Relaxed structures: InAs/InAs0.8125P0.1875 on InAs0.75P0.25(001)

Each layer is strained to the substrate's lattice, and an alloy is one quasirandom cell.

Bulk InAs0.8125P0.1875, strained in its (001) plane (InAs0.8125P0.1875), relaxed in r2SCAN+rVV10:
{"group": "Pmm2", "cell": {"a": 8.536, "b": 8.536, "c": 12.12}, "sites": [["As", "1a", 0, 0, 0.4379], ["As", "1c", 0.5, 0, 0.4375], ["As", "1c", 0.5, 0, 0.9372], ["As", "1d", 0.5, 0.5, 0.4372], ["As", "1d", 0.5, 0.5, 0.9372], ["As", "4i", 0.247, 0.2511, 0.1864], ["As", "4i", 0.2474, 0.2507, 0.6885], ["In", "2e", 0.244, 0, 0.8147], ["In", "2e", 0.249, 0, 0.3114], ["In", "2f", 0.2442, 0.5, 0.3145], ["In", "2f", 0.2446, 0.5, 0.8155], ["In", "2g", 0, 0.25, 0.0565], ["In", "2g", 0, 0.2551, 0.5597], ["In", "2h", 0.5, 0.2503, 0.5644], ["In", "2h", 0.5, 0.2507, 0.0635], ["P", "1a", 0, 0, 0.9377], ["P", "1b", 0, 0.5, 0.4375], ["P", "1b", 0, 0.5, 0.9378]]}

A superlattice of the two layers (44 As, 48 In and 4 P atoms), relaxed in r2SCAN:
96
Lattice="8.5362 0 0 0 8.5362 0 0 0 36.6147" pbc="T T T"
In 0 4.273 0.771
In 4.268 4.309 0.753
In 0 8.532 0.771
In 4.268 8.495 0.753
As 2.139 4.277 2.297
As 6.397 4.277 2.297
As 2.139 8.528 2.297
As 6.397 8.528 2.297
In 2.141 2.134 3.822
In 6.395 2.134 3.822
In 2.133 6.402 3.84
In 6.403 6.402 3.84
As 0 2.134 5.353
As 4.268 2.134 5.367
As 0 6.402 5.373
As 4.268 6.402 5.372
In 0 0.005 6.899
In 4.268 0.001 6.903
In 0 4.264 6.899
In 4.268 4.267 6.903
As 2.133 0.001 8.437
As 6.403 0.001 8.437
As 2.133 4.267 8.437
As 6.403 4.267 8.437
In 2.134 2.134 9.972
In 6.402 2.134 9.972
In 2.134 6.402 9.971
In 6.402 6.402 9.971
As 0 2.134 11.505
As 4.268 2.134 11.507
As 0 6.402 11.505
As 4.268 6.402 11.508
In 0 0 13.039
In 4.268 0.001 13.043
In 0 4.268 13.039
In 4.268 4.267 13.043
As 2.132 0.002 14.576
As 6.404 0.002 14.576
As 2.132 4.266 14.576
As 6.404 4.266 14.576
In 2.125 2.134 16.114
In 6.411 2.134 16.114
In 2.13 6.402 16.105
In 6.406 6.402 16.105
As 4.268 2.134 17.636
As 0 6.402 17.641
As 4.268 6.402 17.633
As 0 2.134 17.664
In 4.268 -0.001 19.168
In 0 4.28 19.189
In 4.268 4.269 19.168
In 0 8.524 19.189
As 2.142 4.279 20.712
As 6.395 4.279 20.712
As 2.142 8.525 20.712
As 6.395 8.525 20.712
In 2.132 2.134 22.225
In 6.404 2.134 22.225
In 2.173 6.402 22.266
In 6.363 6.402 22.266
As 4.268 2.134 23.747
P 4.268 6.402 23.744
As 0 2.134 23.764
As 0 6.402 23.761
In 4.268 4.311 25.227
In 4.268 8.493 25.227
In 0 4.27 25.297
In 0 8.534 25.297
As 2.159 4.274 26.794
As 6.377 4.274 26.794
As 2.159 8.53 26.794
As 6.377 8.53 26.794
In 2.186 2.134 28.322
In 6.35 2.134 28.322
In 2.181 6.402 28.331
In 6.356 6.402 28.331
As 0 2.134 29.807
P 4.268 2.134 29.812
As 0 6.402 29.805
P 4.268 6.402 29.813
In 4.268 0 31.249
In 4.268 4.268 31.249
In 0 4.275 31.338
In 0 8.529 31.338
As 2.162 4.279 32.826
As 6.374 4.279 32.826
As 2.162 8.525 32.826
As 6.374 8.525 32.826
In 2.147 2.134 34.337
In 6.389 2.134 34.337
In 2.194 6.402 34.38
In 6.342 6.402 34.38
As 0 6.402 35.847
As 0 2.134 35.855
As 4.268 2.134 35.882
P 4.268 6.402 35.884
